Relaxed surfaces of Mn2FeSi (F-43m)

Miller indices refer to the conventional cell with roughly a = 5.6 Å. A slab's termination, or an adsorbate's site, needn't be the most stable one. Unless it was free, the lattice is the bulk crystal's, which may come from another functional.

A (110) slab (5 Fe, 10 Mn and 5 Si atoms, net moment 7.7 μB), relaxed in RPBE:
20
Lattice="3.9932 0 0 0 5.6472 0 0 0 22.2663" pbc="T T F"
Mn 1.997 1.428 7.081
Fe 0 2.882 7.146
Si 1.997 4.153 7.102
Mn 0 5.625 7.063
Fe 1.997 0.011 9.104
Si 0 1.435 9.144
Mn 1.997 2.817 9.141
Mn 0 4.223 9.132
Mn 0 0.005 11.133
Mn 1.997 1.409 11.133
Fe 0 2.83 11.133
Si 1.997 4.252 11.133
Si 0 1.435 13.123
Mn 1.997 2.817 13.126
Mn 0 4.223 13.134
Fe 1.997 0.011 13.163
Fe 0 2.882 15.121
Mn 1.997 1.428 15.185
Si 1.997 4.153 15.164
Mn 0 5.625 15.203

A (110) slab with N added as an adsorbate (10 Fe, 20 Mn, 1 N and 10 Si atoms, net moment 11.5 μB), relaxed in RPBE with the first 24 atoms held:
41
Lattice="3.9932 5.6472 0 -3.9932 5.6472 0 0 0 22.2663" pbc="T T F"
Mn 0 5.625 5.813
Mn -1.997 7.075 5.831
Mn 1.997 7.075 5.831
Mn 0 11.273 5.813
Fe 0 2.882 5.896
Si -1.997 4.153 5.852
Si 1.997 4.153 5.852
Fe 0 8.529 5.896
Si 0 1.435 7.894
Mn 0 4.223 7.882
Fe -1.997 5.658 7.854
Fe 1.997 5.658 7.854
Si 0 7.083 7.894
Mn -1.997 8.464 7.891
Mn 1.997 8.464 7.891
Mn 0 9.871 7.882
Mn 0 0.005 9.883
Fe 0 2.83 9.883
Si -1.997 4.252 9.883
Si 1.997 4.252 9.883
Mn 0 5.652 9.883
Mn -1.997 7.057 9.883
Mn 1.997 7.057 9.883
Fe 0 8.477 9.883
Si 0 1.407 11.827
Si 0 7.035 11.818
Mn 0 4.292 11.858
Mn -2.012 8.439 11.926
Mn 2.012 8.439 11.926
Mn 0 9.867 11.853
Fe -2.028 5.673 11.959
Fe 2.028 5.673 11.959
Fe 0 8.369 13.761
Fe 0 2.993 13.867
Si -1.984 4.171 13.918
Si 1.984 4.171 13.918
Mn 0 5.708 13.926
Mn 0 11.029 13.912
Mn -2.135 7.024 14.114
Mn 2.135 7.024 14.114
N 0 1.389 14.773

A (110) slab with O added as an adsorbate (10 Fe, 20 Mn, 1 O and 10 Si atoms, net moment 12.5 μB), relaxed in RPBE with the first 24 atoms held:
41
Lattice="3.9932 5.6472 0 -3.9932 5.6472 0 0 0 22.2663" pbc="T T F"
Mn 0 5.625 5.813
Mn -1.997 7.075 5.831
Mn 1.997 7.075 5.831
Mn 0 11.273 5.813
Fe 0 2.882 5.896
Si -1.997 4.153 5.852
Si 1.997 4.153 5.852
Fe 0 8.529 5.896
Si 0 1.435 7.894
Mn 0 4.223 7.882
Fe -1.997 5.658 7.854
Fe 1.997 5.658 7.854
Si 0 7.083 7.894
Mn -1.997 8.464 7.891
Mn 1.997 8.464 7.891
Mn 0 9.871 7.882
Mn 0 0.005 9.883
Fe 0 2.83 9.883
Si -1.997 4.252 9.883
Si 1.997 4.252 9.883
Mn 0 5.652 9.883
Mn -1.997 7.057 9.883
Mn 1.997 7.057 9.883
Fe 0 8.477 9.883
Si 0 1.419 11.85
Si 0 7.028 11.809
Mn 0 4.264 11.872
Mn -2.007 8.441 11.912
Mn 2.007 8.441 11.912
Mn 0 9.871 11.859
Fe -2.024 5.678 11.955
Fe 2.024 5.678 11.955
Fe 0 8.354 13.743
Fe 0 3.022 13.917
Si -1.998 4.151 13.927
Si 1.998 4.151 13.927
Mn 0 5.688 13.924
Mn 0 11.079 13.929
Mn -2.133 7.089 14.141
Mn 2.133 7.089 14.141
O 0 1.403 14.994
